Relaxed crystal structures

TaTeSe (P3m1), relaxed in r2SCAN+rVV10:
{"group": "P3m1", "cell": {"a": 3.589, "c": 6.614}, "sites": [["Ta", "1a", 0, 0, 0], ["Se", "1b", "1/3", "2/3", 0.2368], ["Te", "1c", "2/3", "1/3", 0.718]]}

BiTa2TeSe3 (R3m), relaxed in r2SCAN+rVV10:
{"group": "R3m", "cell": {"a": 3.511, "c": 47.521}, "sites": [["Bi", "3a", 0, 0, 0], ["Se", "3a", 0, 0, 0.0615], ["Ta", "3a", 0, 0, 0.4288], ["Te", "3a", 0, 0, 0.135], ["Se", "3a", 0, 0, 0.9377], ["Ta", "3a", 0, 0, 0.5701], ["Se", "3a", 0, 0, 0.8693]]}

Pb4Ta2TeSe3 (R3m), relaxed in r2SCAN+rVV10:
{"group": "R3m", "cell": {"a": 3.5, "c": 73.979}, "sites": [["Pb", "3a", 0, 0, 0.0585], ["Pb", "3a", 0, 0, 0.6853], ["Pb", "3a", 0, 0, 0.3148], ["Pb", "3a", 0, 0, 0.9418], ["Se", "3a", 0, 0, 0.099], ["Ta", "3a", 0, 0, 0.4542], ["Te", "3a", 0, 0, 0.1465], ["Se", "3a", 0, 0, 0.9011], ["Ta", "3a", 0, 0, 0.5455], ["Se", "3a", 0, 0, 0.8569]]}

Pb4Ta5Te2Se8 (R3m), relaxed in r2SCAN+rVV10:
{"group": "R3m", "cell": {"a": 3.487, "c": 133.694}, "sites": [["Ta", "3a", 0, 0, 0.3333], ["Ta", "3a", 0, 0, 0.4064], ["Ta", "3a", 0, 0, 0.2602], ["Ta", "3a", 0, 0, 0.4762], ["Ta", "3a", 0, 0, 0.1904], ["Te", "3a", 0, 0, 0.0139], ["Te", "3a", 0, 0, 0.986], ["Pb", "3a", 0, 0, 0.0382], ["Pb", "3a", 0, 0, 0.9617], ["Pb", "3a", 0, 0, 0.108], ["Pb", "3a", 0, 0, 0.8919], ["Se", "3a", 0, 0, 0.0608], ["Se", "3a", 0, 0, 0.9391], ["Se", "3a", 0, 0, 0.0853], ["Se", "3a", 0, 0, 0.9147], ["Se", "3a", 0, 0, 0.1306], ["Se", "3a", 0, 0, 0.8694], ["Se", "3a", 0, 0, 0.1551], ["Se", "3a", 0, 0, 0.8448]]}

Ta3TeSe5 (P3m1), relaxed in r2SCAN+rVV10:
{"group": "P3m1", "cell": {"a": 3.518, "c": 19.246}, "sites": [["Ta", "1a", 0, 0, 0], ["Ta", "1a", 0, 0, 0.3226], ["Ta", "1a", 0, 0, 0.6483], ["Se", "1b", "1/3", "2/3", 0.083], ["Se", "1c", "2/3", "1/3", 0.2384], ["Se", "1b", "1/3", "2/3", 0.4069], ["Se", "1c", "2/3", "1/3", 0.5641], ["Se", "1b", "1/3", "2/3", 0.7326], ["Te", "1c", "2/3", "1/3", 0.9016]]}

TaTeSe (Cm), relaxed in r2SCAN+rVV10:
{"group": "Cm", "cell": {"a": 18.696, "b": 3.578, "c": 6.665, "beta": 89.14}, "sites": [["Ta", "2a", 0, 0, 0], ["Ta", "2a", 0.3494, 0, 0.0006], ["Ta", "2a", 0.6482, 0, 0.0028], ["Se", "2a", 0.1083, 0, 0.2522], ["Se", "2a", 0.4482, 0, 0.2493], ["Se", "2a", 0.7757, 0, 0.199], ["Te", "2a", 0.8906, 0, 0.707], ["Te", "2a", 0.5529, 0, 0.7082], ["Te", "2a", 0.2238, 0, 0.7462]]}

Ta3TeSe5 (P3m1), relaxed in r2SCAN:
{"group": "P3m1", "cell": {"a": 3.539, "c": 19.94}, "sites": [["Ta", "1a", 0, 0, 0], ["Ta", "1a", 0, 0, 0.3219], ["Ta", "1a", 0, 0, 0.648], ["Se", "1b", "1/3", "2/3", 0.0797], ["Se", "1c", "2/3", "1/3", 0.2409], ["Se", "1b", "1/3", "2/3", 0.403], ["Se", "1c", "2/3", "1/3", 0.5671], ["Se", "1b", "1/3", "2/3", 0.7291], ["Te", "1c", "2/3", "1/3", 0.9051]]}

Ta3TeSe5 (P3m1), relaxed in r2SCAN+rVV10:
{"group": "P3m1", "cell": {"a": 3.489, "c": 19.741}, "sites": [["Ta", "1a", 0, 0, 0], ["Ta", "1b", "1/3", "2/3", 0.3233], ["Ta", "1c", "2/3", "1/3", 0.6505], ["Se", "1b", "1/3", "2/3", 0.0816], ["Se", "1c", "2/3", "1/3", 0.2393], ["Se", "1c", "2/3", "1/3", 0.407], ["Se", "1a", 0, 0, 0.5667], ["Se", "1a", 0, 0, 0.7343], ["Te", "1b", "1/3", "2/3", 0.9025]]}

Ta3TeSe5 (Cm), relaxed in r2SCAN+rVV10:
{"group": "Cm", "cell": {"a": 18.36, "b": 3.509, "c": 19.189, "beta": 88.91}, "sites": [["Ta", "2a", 0, 0, 0], ["Ta", "2a", 0.351, 0, -0.0008], ["Ta", "2a", 0.6483, 0, 0.0011], ["Se", "2a", 0.1077, 0, 0.0893], ["Se", "2a", 0.448, 0, 0.0887], ["Se", "2a", 0.7758, 0, 0.0693], ["Te", "2a", 0.8923, 0, 0.8954], ["Te", "2a", 0.5542, 0, 0.8967], ["Te", "2a", 0.2249, 0, 0.9106], ["Ta", "2a", 0.3339, 0, 0.3224], ["Ta", "2a", 0.6815, 0, 0.3219], ["Ta", "2a", 0.9857, 0, 0.3228], ["Se", "2a", 0.4418, 0, 0.4115], ["Se", "2a", 0.7802, 0, 0.4105], ["Se", "2a", 0.1106, 0, 0.3974], ["Se", "2a", 0.226, 0, 0.2333], ["Se", "2a", 0.8873, 0, 0.2341], ["Se", "2a", 0.5569, 0, 0.2474], ["Ta", "2a", 0.6657, 0, 0.6479], ["Ta", "2a", 0.0141, 0, 0.6472], ["Ta", "2a", 0.3183, 0, 0.6477], ["Se", "2a", 0.7741, 0, 0.7364], ["Se", "2a", 0.1126, 0, 0.7361], ["Se", "2a", 0.443, 0, 0.7227], ["Se", "2a", 0.5581, 0, 0.5585], ["Se", "2a", 0.2195, 0, 0.5596], ["Se", "2a", 0.8895, 0, 0.5724]]}
